Relaxed point defects in CuLiGe4Al2N8 (P1)

Each is one defect in a periodic cell, named by the atoms that it adds and removes. Nearby atoms may have rearranged, and its site needn't be the most stable one. Unless it was free, the lattice is the bulk crystal's, which may come from another functional.

One N vacancy (Al8Cu4Ge16Li4N31, charge -3), loosely relaxed in r2SCAN:
63
Lattice="-6.2967 5.3828 -5.1048 -6.3012 -5.388 5.1049 -6.2968 5.3932 5.1159" pbc="T T T"
N -4.8 3.528 -3.32
Ge -6.303 4.435 -2.669
N -7.976 1.82 -0.849
N -4.626 1.834 -0.754
N -6.301 4.306 -0.845
N -10.906 7.264 -0.759
N -10.873 1.865 -0.721
N -9.507 4.545 -0.641
Ge -9.389 0.934 -0.073
Ge -3.155 0.91 -0.074
Al -11.002 3.607 -0.071
Al -4.802 3.592 -0.056
Ge -9.453 6.286 -0.084
Al -11.014 9.008 -0.078
Cu -6.372 0.903 0.007
Cu -12.556 6.236 -0.019
Ge -7.868 3.589 0.154
N -7.776 -1.86 1.801
N -4.756 -1.799 1.791
N -9.45 0.998 1.819
N -3.17 1.109 1.791
N -11.096 3.542 1.811
N -5.015 3.55 1.798
N -14.083 3.564 1.81
N -9.449 6.452 1.791
N -14.075 8.931 1.756
N -6.296 0.819 2.026
N -12.6 0.885 2.022
N -12.561 6.249 2.011
Li -3.118 -0.872 2.443
Ge -6.73 4.394 2.443
Li -9.285 4.467 2.414
Al -14.158 7.198 2.443
Ge -6.281 -0.969 2.463
Li -9.445 -0.918 2.464
Al -14.177 1.811 2.481
Ge -11.002 1.785 2.478
Ge -4.781 1.846 2.478
Al -7.844 1.892 2.478
Ge -12.582 4.451 2.478
Ge -10.998 7.203 2.49
N -8.012 -3.528 4.332
N -6.32 -1.11 4.335
N -14.289 1.859 4.348
N -10.894 1.855 4.346
N -12.594 4.291 4.342
N -7.976 1.772 4.405
N -6.258 4.396 4.435
N -15.729 4.524 4.538
N -9.443 4.521 4.526
N -9.484 -0.899 4.56
Ge -7.903 -1.803 5.037
Ge -14.182 3.587 5.049
Al -10.998 3.592 5.039
Ge -7.827 3.576 4.966
Cu -6.302 -4.471 5.074
Cu -12.562 0.81 5.132
Ge -9.462 0.893 5.064
N -9.444 1.049 6.918
N -12.493 0.969 7.141
Li -9.568 -0.889 7.55
Al -14.114 1.743 7.562
Ge -10.983 1.844 7.623

One N vacancy (Al8Cu4Ge16Li4N31, charge +1), loosely relaxed in r2SCAN:
63
Lattice="-6.2967 5.3828 -5.1048 -6.3012 -5.388 5.1049 -6.2968 5.3932 5.1159" pbc="T T T"
N -4.82 3.533 -3.299
N -7.779 3.568 -3.29
Ge -6.282 4.457 -2.624
N -4.578 1.824 -0.755
N -6.29 4.316 -0.758
N -10.914 7.231 -0.752
N -10.917 1.849 -0.733
N -7.971 1.85 -0.748
N -9.446 4.515 -0.547
Ge -3.113 0.819 -0.08
Ge -9.442 0.929 -0.059
Al -11.032 3.598 -0.066
Ge -7.869 3.591 -0.067
Al -4.703 3.58 -0.066
Ge -9.445 6.309 -0.071
Al -11.023 8.976 -0.057
Cu -6.229 0.865 -0.009
N -7.777 -1.834 1.795
N -4.822 -1.837 1.827
N -3.145 1.036 1.795
N -9.442 1.074 1.807
N -14.087 3.547 1.801
N -4.807 3.535 1.804
N -11.123 3.557 1.819
N -7.766 3.571 1.807
N -9.44 6.452 1.801
N -12.576 0.873 2.029
N -6.296 0.879 2.024
N -12.586 6.266 2.017
Li -9.44 4.514 2.242
Li -9.452 -0.887 2.447
Ge -6.322 -0.917 2.488
Li -3.151 -0.89 2.487
Al -14.17 1.8 2.469
Ge -11.011 1.815 2.474
Al -7.867 1.831 2.481
Ge -4.707 1.801 2.479
Ge -12.617 4.46 2.458
Ge -6.275 4.457 2.467
Al -14.161 7.204 2.489
Ge -11.007 7.193 2.496
N -7.986 -3.535 4.34
N -14.29 1.862 4.35
N -10.883 1.869 4.348
N -12.662 4.321 4.326
N -6.288 4.329 4.334
N -6.329 -1.047 4.354
N -7.998 1.91 4.366
N -9.446 -0.85 4.529
N -15.769 4.54 4.54
Ge -7.901 -1.801 5.041
Ge -14.234 3.6 5.046
Cu -6.339 -4.522 5.098
Cu -12.596 0.888 5.093
Ge -9.433 0.929 5.06
Cu -6.339 0.912 5.082
Al -11.252 3.48 5.12
Ge -7.875 3.669 5.065
N -9.446 1.073 6.922
N -12.573 0.877 7.123
Li -9.453 -0.888 7.558
Al -14.16 1.812 7.585
Ge -11.009 1.801 7.626

One N vacancy (Al8Cu4Ge16Li4N31, charge -1), loosely relaxed in r2SCAN:
63
Lattice="-6.2967 5.3828 -5.1048 -6.3012 -5.388 5.1049 -6.2968 5.3932 5.1159" pbc="T T T"
N -7.78 3.536 -3.312
N -4.799 3.528 -3.256
Ge -6.308 4.425 -2.607
N -7.997 1.719 -0.899
N -10.905 1.844 -0.773
N -6.353 4.266 -0.76
N -4.62 1.845 -0.734
N -10.9 7.232 -0.733
N -9.465 4.51 -0.616
Ge -9.44 0.895 -0.11
Ge -3.151 0.927 -0.057
Al -11.016 3.594 -0.098
Ge -9.434 6.268 -0.078
Cu -6.339 0.871 -0.018
Ge -7.911 3.412 0.011
Al -4.772 3.606 -0.035
Al -10.993 8.964 -0.01
N -7.777 -1.836 1.794
N -4.84 -1.847 1.788
N -9.418 1.102 1.773
N -3.144 1.071 1.808
N -11.099 3.547 1.792
N -14.077 3.556 1.803
N -4.899 3.557 1.84
N -9.432 6.431 1.803
N -12.582 0.859 2.044
N -6.28 0.901 2.009
N -12.554 6.249 1.985
Li -3.146 -0.907 2.448
Al -7.824 1.963 2.362
Al -14.166 7.165 2.402
Li -9.437 -0.876 2.451
Ge -6.308 -0.916 2.458
Al -14.157 1.803 2.484
Ge -11.009 1.803 2.467
Ge -4.708 1.835 2.503
Ge -12.586 4.453 2.462
Li -9.422 4.517 2.452
Ge -10.996 7.187 2.512
Ge -6.472 4.39 2.619
N -8.008 -3.513 4.343
N -6.323 -1.071 4.325
N -10.923 1.851 4.335
N -7.994 1.915 4.271
N -12.596 4.299 4.326
N -14.281 1.849 4.355
N -9.47 -0.863 4.534
N -6.23 4.395 4.518
N -9.436 4.535 4.544
N -15.745 4.49 4.552
Ge -7.901 -1.779 5.034
Ge -9.44 0.941 4.986
Ge -14.173 3.585 5.04
Al -11.014 3.593 5.034
Ge -7.84 3.628 5.048
Cu -6.315 -4.434 5.117
Cu -12.603 0.811 5.131
Cu -6.335 0.897 5.064
N -9.46 1.066 6.847
N -12.595 0.841 7.156
Li -9.496 -0.88 7.549
Al -14.152 1.8 7.583
Ge -11.028 1.787 7.576

One Al vacancy (Al7Cu4Ge16Li4N32, charge -3), relaxed in r2SCAN:
63
Lattice="-6.2967 5.3828 -5.1048 -6.3012 -5.388 5.1049 -6.2968 5.3932 5.1159" pbc="T T T"
N -4.839 3.541 -3.316
N -7.789 3.583 -3.287
Ge -6.31 4.473 -2.634
N -8.014 1.874 -0.773
N -4.6 1.862 -0.757
N -6.302 4.309 -0.777
N -10.915 1.849 -0.747
N -10.893 7.258 -0.75
N -9.472 4.528 -0.618
Ge -3.149 0.915 -0.056
Al -11.025 3.593 -0.081
Al -4.738 3.599 -0.052
Ge -9.459 6.294 -0.062
Al -11.025 9.003 -0.077
Ge -9.445 0.929 0.003
Cu -6.348 0.895 -0.01
Ge -7.891 3.597 -0.02
Cu -12.533 6.215 -0.019
N -7.771 -1.853 1.8
N -4.823 -1.892 1.799
N -9.584 0.922 1.791
N -3.124 1.093 1.798
N -4.843 3.53 1.815
N -14.085 3.563 1.804
N -11.135 3.551 1.793
N -7.881 3.773 1.763
N -9.465 6.468 1.806
N -6.163 0.796 1.931
N -12.626 0.892 2.04
N -12.588 6.262 2.058
Li -3.171 -0.877 2.422
Li -9.435 -0.871 2.463
Ge -6.289 -0.907 2.454
Al -14.174 1.821 2.494
Ge -10.981 1.793 2.466
Ge -4.76 1.776 2.479
Ge -6.368 4.408 2.457
Ge -12.597 4.453 2.473
Li -9.475 4.482 2.474
Al -14.195 7.211 2.46
Ge -11.024 7.213 2.497
N -7.999 -3.532 4.337
N -6.32 -1.101 4.329
N -10.896 1.853 4.347
N -12.61 4.283 4.333
N -6.32 4.322 4.34
N -14.291 1.856 4.369
N -15.74 4.527 4.519
N -9.462 -0.874 4.556
N -7.906 1.804 4.563
N -9.46 4.524 4.558
Ge -7.897 -1.791 5.032
Ge -9.406 0.939 5.027
Ge -7.883 3.541 5.032
Cu -6.305 -4.521 5.103
Cu -12.566 0.875 5.109
Ge -14.195 3.603 5.054
Al -11.026 3.579 5.052
N -9.47 1.022 6.934
N -12.578 0.866 7.15
Li -9.478 -0.897 7.554
Al -14.158 1.792 7.576
Ge -11.016 1.784 7.615

One Al vacancy (Al7Cu4Ge16Li4N32, charge -2, atomic moments summing to 0.9 μB), loosely relaxed in r2SCAN:
63
Lattice="-6.2967 5.3828 -5.1048 -6.3012 -5.388 5.1049 -6.2968 5.3932 5.1159" pbc="T T T"
N -4.839 3.536 -3.311
N -7.791 3.586 -3.287
Ge -6.309 4.472 -2.634
N -8.002 1.862 -0.782
N -6.303 4.307 -0.777
N -10.914 1.843 -0.749
N -4.635 1.844 -0.743
N -10.89 7.245 -0.741
N -9.473 4.527 -0.614
Ge -3.151 0.917 -0.054
Al -11.016 3.581 -0.071
Al -4.736 3.603 -0.053
Ge -9.441 6.293 -0.057
Al -11.023 9.001 -0.07
Ge -9.458 0.916 0.002
Cu -6.415 0.982 0.041
Ge -7.893 3.609 -0.02
N -7.768 -1.855 1.805
N -9.567 0.931 1.791
N -3.11 1.092 1.801
N -4.841 3.526 1.817
N -14.08 3.564 1.809
N -11.137 3.554 1.8
N -7.876 3.749 1.765
N -9.468 6.464 1.81
N -6.071 0.745 1.893
N -12.615 0.888 2.029
N -12.596 6.262 2.013
Li -3.168 -0.88 2.427
Al -14.203 7.212 2.438
Ge -6.275 -0.951 2.465
Li -9.429 -0.869 2.464
Al -14.158 1.819 2.491
Ge -10.974 1.792 2.461
Ge -4.714 1.79 2.49
Ge -6.369 4.403 2.461
Ge -12.598 4.457 2.482
Li -9.471 4.473 2.479
Ge -11.029 7.21 2.494
N -8.006 -3.527 4.34
N -6.31 -1.094 4.34
N -10.907 1.853 4.343
N -6.318 4.32 4.345
N -14.281 1.856 4.367
N -12.617 4.329 4.355
N -15.737 4.519 4.522
N -9.461 -0.876 4.553
N -7.939 1.825 4.563
N -9.468 4.53 4.559
Ge -7.897 -1.789 5.039
Ge -9.428 0.933 5.03
Cu -6.303 0.888 5.006
Ge -7.892 3.567 5.039
Cu -6.306 -4.505 5.091
Cu -12.566 0.87 5.106
Ge -14.195 3.597 5.057
Al -11.029 3.577 5.05
N -9.473 1.011 6.93
N -11.112 3.485 6.915
N -12.582 0.858 7.151
Li -9.473 -0.9 7.559
Al -14.161 1.787 7.578
Ge -11.016 1.768 7.611

One Ge vacancy (Al8Cu4Ge15Li4N32, charge -4), loosely relaxed in r2SCAN:
63
Lattice="-6.2967 5.3828 -5.1048 -6.3012 -5.388 5.1049 -6.2968 5.3932 5.1159" pbc="T T T"
N -4.819 3.546 -3.302
N -7.857 3.581 -3.033
Ge -6.365 4.419 -2.654
N -10.89 1.86 -0.773
N -10.904 7.229 -0.755
N -7.984 1.801 -0.743
N -4.631 1.919 -0.744
N -6.282 4.371 -0.735
N -9.467 4.521 -0.544
Ge -9.46 0.899 -0.075
Ge -3.186 0.855 -0.102
Al -11.027 3.577 -0.074
Ge -7.858 3.58 -0.122
Ge -9.457 6.301 -0.061
Al -11.071 8.988 -0.072
Cu -6.291 0.86 -0.031
Al -4.738 3.626 -0.047
Cu -12.593 6.288 0.047
N -4.842 -1.855 1.792
N -7.791 -1.834 1.814
N -9.463 1.057 1.783
N -3.151 1.074 1.79
N -11.137 3.522 1.788
N -7.762 3.54 1.763
N -4.831 3.534 1.8
N -14.076 3.556 1.809
N -9.447 6.479 1.797
N -12.584 0.878 2.045
N -6.265 0.862 1.986
N -12.576 6.25 2.055
Li -3.151 -0.891 2.398
Li -9.465 -0.877 2.479
Ge -6.3 -0.93 2.473
Al -14.17 1.793 2.457
Ge -11.014 1.797 2.503
Al -7.866 1.817 2.512
Ge -4.714 1.818 2.475
Ge -12.584 4.447 2.494
Li -9.429 4.482 2.477
Al -14.181 7.247 2.457
Ge -11.016 7.218 2.522
Ge -6.312 4.448 2.567
N -6.309 -1.129 4.327
N -7.899 1.615 4.273
N -14.307 1.853 4.337
N -6.145 4.454 4.323
N -8.027 -3.513 4.352
N -10.903 1.855 4.363
N -12.633 4.272 4.35
N -9.671 4.63 4.369
N -9.48 -0.87 4.57
N -15.733 4.5 4.553
Ge -7.917 -1.782 5.035
Ge -9.363 0.972 5.011
Al -10.975 3.625 5.023
Cu -6.378 -4.549 5.125
Cu -12.59 0.902 5.103
Ge -14.193 3.58 5.055
N -9.458 1.042 6.911
N -12.612 0.887 7.112
Li -9.479 -0.89 7.56
Al -14.169 1.806 7.609
Ge -11.023 1.796 7.582

One Ge vacancy (Al8Cu4Ge15Li4N32, charge -3, atomic moments summing to 0.9 μB), loosely relaxed in r2SCAN:
63
Lattice="-6.2967 5.3828 -5.1048 -6.3012 -5.388 5.1049 -6.2968 5.3932 5.1159" pbc="T T T"
N -4.821 3.545 -3.304
N -7.851 3.577 -3.034
Ge -6.364 4.419 -2.649
N -10.918 1.834 -0.756
N -7.987 1.804 -0.736
N -4.623 1.925 -0.746
N -6.278 4.379 -0.734
N -10.918 7.22 -0.747
N -9.471 4.518 -0.546
Ge -9.453 0.895 -0.065
Ge -3.19 0.854 -0.096
Al -11.022 3.575 -0.067
Ge -7.858 3.589 -0.131
Al -4.731 3.635 -0.051
Ge -9.457 6.299 -0.06
Al -11.057 8.978 -0.068
Cu -6.275 0.873 -0.036
N -4.842 -1.855 1.803
N -7.791 -1.834 1.819
N -9.462 1.057 1.793
N -3.154 1.076 1.794
N -11.139 3.519 1.792
N -7.765 3.55 1.757
N -4.825 3.536 1.801
N -14.075 3.554 1.815
N -9.449 6.476 1.798
N -12.586 0.876 2.021
N -6.274 0.864 1.992
N -12.571 6.245 2.042
Li -3.149 -0.891 2.39
Li -9.466 -0.882 2.473
Ge -6.301 -0.93 2.474
Al -14.172 1.792 2.465
Ge -11.019 1.795 2.503
Al -7.868 1.831 2.489
Ge -4.714 1.817 2.479
Ge -12.584 4.445 2.502
Ge -6.311 4.446 2.535
Li -9.432 4.485 2.479
Al -14.175 7.247 2.468
Ge -11.015 7.219 2.519
N -6.31 -1.106 4.343
N -7.891 1.652 4.281
N -14.307 1.852 4.343
N -6.154 4.437 4.313
N -8.014 -3.517 4.364
N -10.902 1.858 4.365
N -12.635 4.282 4.36
N -9.656 4.623 4.383
N -9.464 -0.853 4.562
N -15.735 4.5 4.557
Ge -7.918 -1.785 5.047
Ge -9.378 0.979 5.022
Al -10.977 3.631 5.03
Cu -6.347 -4.588 5.052
Cu -12.591 0.911 5.103
Cu -6.36 0.875 5.118
Ge -14.192 3.578 5.06
N -9.455 1.046 6.913
N -12.611 0.886 7.118
Li -9.471 -0.891 7.564
Al -14.175 1.806 7.611
Ge -11.023 1.796 7.581

One interstitial N atom (Al8Cu4Ge16Li4N33, charge +1), loosely relaxed in r2SCAN:
65
Lattice="-6.2967 5.3828 -5.1048 -6.3012 -5.388 5.1049 -6.2968 5.3932 5.1159" pbc="T T T"
N -4.832 3.494 -3.297
N -7.77 3.558 -3.348
Ge -6.286 4.458 -2.666
N -7.77 2.156 -0.86
N -10.808 1.851 -0.756
N -6.171 4.431 -0.798
N -4.606 1.822 -0.721
N -10.961 7.15 -0.743
N -9.426 4.552 -0.57
Al -4.676 3.606 -0.051
Al -11.097 8.854 -0.051
Cu -12.494 0.843 -0.01
Ge -3.107 0.905 -0.048
Cu -6.24 0.968 -0.039
Al -10.966 3.572 -0.032
Ge -7.77 3.881 -0.043
Ge -9.462 6.324 -0.043
Ge -9.782 0.615 0.154
N -8.043 1.339 0.184
N -4.803 -1.855 1.835
N -7.776 -1.835 1.82
N -3.153 1.049 1.81
N -14.074 3.545 1.834
N -11.117 3.519 1.844
N -4.826 3.52 1.814
N -7.766 3.603 1.789
N -9.441 6.446 1.825
N -6.249 0.832 2.009
N -12.648 0.875 2.011
N -9.648 0.91 1.988
N -12.578 6.237 2.011
Al -7.946 1.77 2.246
Li -3.138 -0.895 2.448
Al -14.149 7.208 2.377
Li -9.471 -0.991 2.544
Ge -6.282 -0.965 2.504
Al -14.201 1.804 2.497
Ge -4.712 1.788 2.5
Ge -12.596 4.44 2.49
Ge -6.28 4.445 2.506
Li -9.451 4.489 2.471
Ge -11.012 7.168 2.506
Ge -11.118 1.803 2.598
N -8.018 1.859 4.232
N -7.955 -3.548 4.373
N -6.271 -1.112 4.366
N -14.298 1.857 4.369
N -10.956 1.858 4.447
N -12.624 4.343 4.37
N -6.319 4.302 4.36
N -15.841 4.354 4.531
N -9.465 4.528 4.542
N -9.41 -0.892 4.566
Ge -9.435 0.915 5.005
Ge -7.911 3.571 4.996
Ge -7.852 -1.806 5.073
Cu -6.392 0.862 5.055
Ge -14.201 3.584 5.068
Al -11.028 3.605 5.08
Cu -12.659 0.899 5.164
N -9.422 1.045 6.891
N -12.557 0.869 7.176
Li -9.455 -0.903 7.556
Al -14.15 1.802 7.607
Ge -10.969 1.798 7.598

One interstitial N atom (Al8Cu4Ge16Li4N33, charge +3), loosely relaxed in r2SCAN:
65
Lattice="-6.2967 5.3828 -5.1048 -6.3012 -5.388 5.1049 -6.2968 5.3932 5.1159" pbc="T T T"
N -4.814 3.53 -3.309
N -7.766 3.552 -3.26
Ge -6.264 4.431 -2.611
N -10.934 1.842 -0.76
N -4.638 1.84 -0.766
N -6.289 4.343 -0.759
N -7.978 1.866 -0.745
N -10.933 7.229 -0.742
N -9.446 4.535 -0.609
Ge -9.45 0.886 -0.154
Al -11.011 3.615 -0.116
Ge -7.897 3.621 -0.094
Al -4.747 3.558 -0.056
Ge -9.453 6.304 -0.057
Al -10.991 8.975 -0.062
Cu -6.302 0.863 -0.042
Ge -3.153 1.001 -0.047
Cu -12.395 6.126 0.067
N -9.497 0.993 1.702
N -11.156 3.542 1.746
N -7.789 -1.843 1.79
N -4.834 -1.842 1.816
N -3.179 1.079 1.811
N -14.086 3.546 1.807
N -4.818 3.537 1.811
N -7.751 3.572 1.755
N -9.454 6.417 1.808
N -12.656 0.834 1.994
N -6.314 0.867 2.008
N -12.6 6.256 2.018
Ge -11.094 1.773 2.239
Al -7.9 1.808 2.276
Li -9.454 -0.914 2.431
Li -3.16 -0.866 2.444
Ge -6.333 -0.935 2.466
Al -14.211 1.81 2.491
Ge -4.739 1.809 2.496
Ge -12.61 4.442 2.466
Li -9.446 4.409 2.469
Ge -6.288 4.448 2.456
Al -14.151 7.198 2.511
Ge -11.004 7.188 2.481
N -9.41 2.533 3.638
N -10.564 1.999 4.175
N -7.973 -3.529 4.339
N -6.326 -1.046 4.327
N -8.293 2.03 4.262
N -12.599 4.313 4.338
N -6.273 4.34 4.338
N -14.282 1.856 4.357
N -9.447 -0.924 4.531
N -15.732 4.497 4.5
N -9.416 4.607 4.647
Ge -14.184 3.595 5.046
Cu -6.308 -4.506 5.056
Ge -7.854 -1.821 5.052
Al -11.022 3.744 5.104
Ge -7.823 3.793 5.148
Ge -9.449 0.738 5.219
Cu -12.807 0.774 5.162
N -9.456 1.037 7.001
N -12.582 0.873 7.114
Li -9.455 -0.948 7.59
Al -14.187 1.806 7.575
Ge -11.048 1.826 7.608

One interstitial N atom (Al8Cu4Ge16Li4N33, charge -1), loosely relaxed in r2SCAN:
65
Lattice="-6.2967 5.3828 -5.1048 -6.3012 -5.388 5.1049 -6.2968 5.3932 5.1159" pbc="T T T"
N -4.834 3.505 -3.27
N -7.816 3.599 -3.284
Ge -6.312 4.412 -2.604
N -10.901 1.83 -0.817
N -4.589 1.835 -0.741
N -8.026 1.89 -0.739
N -6.305 4.292 -0.74
N -10.912 7.235 -0.715
N -9.428 4.555 -0.625
Ge -9.456 0.891 -0.078
Al -10.977 3.567 -0.13
Al -4.714 3.582 -0.052
Ge -9.435 6.313 -0.059
Cu -12.551 0.881 -0.007
Ge -3.111 0.939 -0.025
Ge -7.902 3.616 -0.033
Cu -12.585 6.218 0.025
Al -11.043 8.971 -0.025
Cu -6.304 1.035 0.064
N -10.812 3.241 1.646
N -9.356 0.865 1.796
N -3.127 1.104 1.837
N -7.759 3.547 1.827
N -4.809 3.547 1.823
N -14.038 3.559 1.821
N -9.434 6.482 1.799
N -7.804 -1.857 1.89
N -12.592 0.812 2.025
N -12.721 6.403 2.029
N -6.265 0.886 2.073
Ge -6.275 -0.944 2.425
Li -3.19 -0.859 2.371
Ge -10.94 1.619 2.446
Li -9.45 -0.983 2.517
Al -14.123 1.819 2.508
Al -7.867 1.787 2.483
Ge -4.701 1.819 2.523
Ge -6.285 4.448 2.496
Li -9.365 4.569 2.536
Ge -11.041 7.135 2.505
Al -14.261 7.293 2.509
N -11.154 4.14 2.729
Ge -12.843 4.671 2.69
N -6.267 -1.071 4.316
N -10.916 1.81 4.31
N -7.963 -3.508 4.392
N -14.28 1.883 4.378
N -7.993 1.871 4.36
N -6.299 4.308 4.36
N -15.805 4.501 4.531
N -9.433 -0.866 4.574
N -12.828 4.493 4.557
N -9.356 4.573 4.607
Al -11.069 3.682 4.69
Ge -9.452 0.935 5.045
Ge -7.837 -1.762 5.055
Cu -12.591 0.871 5.103
Ge -7.871 3.604 5.072
Ge -14.278 3.594 5.155
N -11.141 3.548 6.776
N -9.469 1.063 6.908
N -12.611 0.86 7.136
Ge -11.042 1.841 7.527
Li -9.469 -0.897 7.553
Al -14.171 1.801 7.636

One interstitial N atom (Al8Cu4Ge16Li4N33, charge -3), loosely relaxed in r2SCAN:
65
Lattice="-6.2967 5.3828 -5.1048 -6.3012 -5.388 5.1049 -6.2968 5.3932 5.1159" pbc="T T T"
N -7.765 3.633 -3.366
N -4.837 3.501 -3.294
Ge -6.29 4.451 -2.59
N -7.834 1.838 -1.102
N -10.926 1.805 -1.033
N -4.618 1.816 -0.753
N -6.333 4.25 -0.737
N -10.896 7.263 -0.734
N -9.433 4.55 -0.6
Ge -9.359 0.997 -0.415
Ge -3.131 0.944 -0.057
Ge -9.44 6.295 -0.062
Cu -12.415 0.95 0.026
Cu -6.378 0.956 0.023
Al -10.826 3.386 0.042
Ge -7.988 3.428 0.007
Al -4.743 3.556 -0.032
Al -10.996 9.012 -0.042
N -9.328 2.211 0.917
N -7.746 -1.865 1.832
N -4.814 -1.736 1.767
N -3.162 1.084 1.813
N -4.804 3.537 1.84
N -9.435 6.464 1.813
N -14.056 3.528 1.86
N -11.152 3.583 1.908
N -7.696 3.669 1.888
N -12.545 6.233 1.927
N -12.582 0.874 2.033
N -6.355 0.891 2.033
Al -14.141 7.217 2.199
Al -8.088 1.838 2.395
Li -9.429 4.504 2.438
Ge -6.293 -0.919 2.533
Li -3.137 -0.88 2.464
Al -14.159 1.798 2.516
Ge -10.95 1.799 2.547
Ge -4.762 1.811 2.511
Ge -12.612 4.474 2.512
Ge -6.235 4.516 2.5
Ge -11.027 7.164 2.493
Li -9.456 -1.133 2.612
N -9.523 0.685 2.802
N -7.94 -3.573 4.365
N -6.217 -1.152 4.394
N -14.296 1.883 4.375
N -7.907 1.955 4.366
N -12.641 4.395 4.378
N -6.241 4.398 4.368
N -11.039 1.966 4.469
N -9.435 4.575 4.515
N -15.724 4.536 4.558
N -9.42 -1.034 4.722
Ge -9.47 0.899 4.721
Cu -12.606 0.785 5.035
Cu -6.326 0.845 5.017
Al -11.031 3.691 5.03
Ge -7.844 3.666 4.998
Ge -7.818 -1.836 5.092
Ge -14.171 3.614 5.082
N -9.444 1.08 6.708
N -12.589 0.899 7.061
Li -9.435 -0.863 7.395
Ge -10.997 1.852 7.365
Al -14.138 1.785 7.602

One interstitial N atom (Al8Cu4Ge16Li4N33, charge +2, atomic moments summing to 0.8 μB), relaxed in r2SCAN:
65
Lattice="-6.2967 5.3828 -5.1048 -6.3012 -5.388 5.1049 -6.2968 5.3932 5.1159" pbc="T T T"
N -4.816 3.529 -3.312
N -7.767 3.551 -3.264
Ge -6.269 4.433 -2.618
N -10.924 1.845 -0.763
N -4.644 1.846 -0.761
N -7.978 1.858 -0.758
N -6.287 4.333 -0.767
N -10.928 7.232 -0.739
N -9.445 4.531 -0.61
Ge -9.447 0.882 -0.157
Al -11.011 3.607 -0.115
Ge -7.893 3.609 -0.101
Al -4.746 3.562 -0.056
Ge -9.453 6.302 -0.058
Al -11.001 8.98 -0.066
Cu -6.305 0.848 0
Ge -3.161 1.003 -0.039
Cu -12.387 6.111 0.064
N -9.492 0.972 1.694
N -11.15 3.54 1.747
N -7.747 3.573 1.745
N -7.792 -1.843 1.789
N -4.837 -1.844 1.803
N -3.18 1.09 1.821
N -14.085 3.549 1.802
N -4.817 3.546 1.811
N -9.455 6.421 1.808
N -12.651 0.841 2.017
N -6.32 0.878 2.037
N -12.6 6.257 2.013
Ge -11.079 1.768 2.255
Al -7.922 1.816 2.31
Li -9.456 -0.917 2.43
Li -3.162 -0.865 2.435
Ge -6.33 -0.93 2.456
Al -14.206 1.814 2.493
Ge -4.744 1.816 2.5
Ge -12.607 4.442 2.463
Li -9.441 4.405 2.489
Ge -6.291 4.452 2.458
Al -14.154 7.197 2.504
Ge -11.009 7.188 2.488
N -9.374 2.542 3.603
N -10.561 2.016 4.171
N -7.982 -3.528 4.339
N -6.324 -1.06 4.318
N -8.254 2.034 4.299
N -12.604 4.302 4.327
N -6.28 4.329 4.331
N -14.284 1.857 4.361
N -9.449 -0.913 4.534
N -15.737 4.492 4.488
N -9.427 4.624 4.642
Ge -7.856 -1.822 5.047
Ge -14.184 3.599 5.044
Cu -6.305 -4.512 5.082
Al -11.019 3.732 5.083
Ge -7.839 3.785 5.136
Cu -12.819 0.753 5.166
Ge -9.451 0.765 5.2
N -9.461 1.038 6.991
N -12.586 0.879 7.115
Li -9.455 -0.942 7.581
Al -14.187 1.806 7.58
Ge -11.049 1.828 7.609

One interstitial Al atom (Al9Cu4Ge16Li4N32, charge +3), loosely relaxed in r2SCAN:
65
Lattice="-6.2967 5.3828 -5.1048 -6.3012 -5.388 5.1049 -6.2968 5.3932 5.1159" pbc="T T T"
N -7.762 3.559 -3.32
N -4.786 3.553 -3.325
Ge -6.279 4.443 -2.664
N -10.856 1.811 -0.768
N -7.907 1.803 -0.795
N -4.652 1.785 -0.797
N -6.282 4.295 -0.799
N -10.879 7.217 -0.672
N -9.448 4.513 -0.623
Ge -9.433 0.874 -0.061
Ge -3.122 0.877 -0.059
Al -10.992 3.544 -0.099
Al -4.662 3.632 -0.108
Ge -7.9 3.676 -0.11
Ge -9.39 6.289 -0.076
Al -10.993 8.996 -0.08
Cu -12.57 6.195 0.026
Cu -6.39 2.064 0.805
N -7.758 -1.874 1.786
N -9.421 1.015 1.798
N -3.132 1.018 1.8
N -14.089 3.501 1.771
N -11.056 3.483 1.774
N -7.751 3.5 1.789
N -4.838 3.466 1.778
N -9.392 6.388 1.787
N -12.565 0.844 1.983
N -6.264 0.817 2.21
N -12.56 6.223 2.233
Ge -12.568 4.309 2.342
Li -9.406 -0.911 2.427
Li -3.152 -0.917 2.41
Al -14.228 7.221 2.366
Ge -10.898 7.232 2.383
Ge -6.276 -1.005 2.482
Ge -10.995 1.743 2.469
Al -14.144 1.753 2.453
Ge -6.28 4.445 2.484
Li -9.43 4.457 2.453
Al -7.917 1.753 2.608
Ge -4.639 1.755 2.582
Al -12.571 6.16 4.173
N -8.01 -3.562 4.327
N -14.243 1.835 4.327
N -10.907 1.812 4.333
N -12.585 4.324 4.301
N -6.294 4.289 4.332
N -6.29 -1.12 4.355
N -9.414 -0.885 4.496
N -7.972 1.832 4.453
N -15.702 4.5 4.517
N -9.451 4.502 4.526
Ge -7.878 -1.835 5.008
Ge -9.462 0.885 5.046
Ge -14.176 3.544 5.046
Al -10.991 3.531 5.038
Ge -7.874 3.607 5.042
Cu -6.287 -4.541 5.067
Cu -12.581 0.83 5.094
N -9.463 1.001 6.903
N -11.102 3.501 6.906
N -12.567 0.841 7.113
Li -9.435 -0.93 7.543
Al -14.131 1.772 7.579
Ge -11.006 1.767 7.593
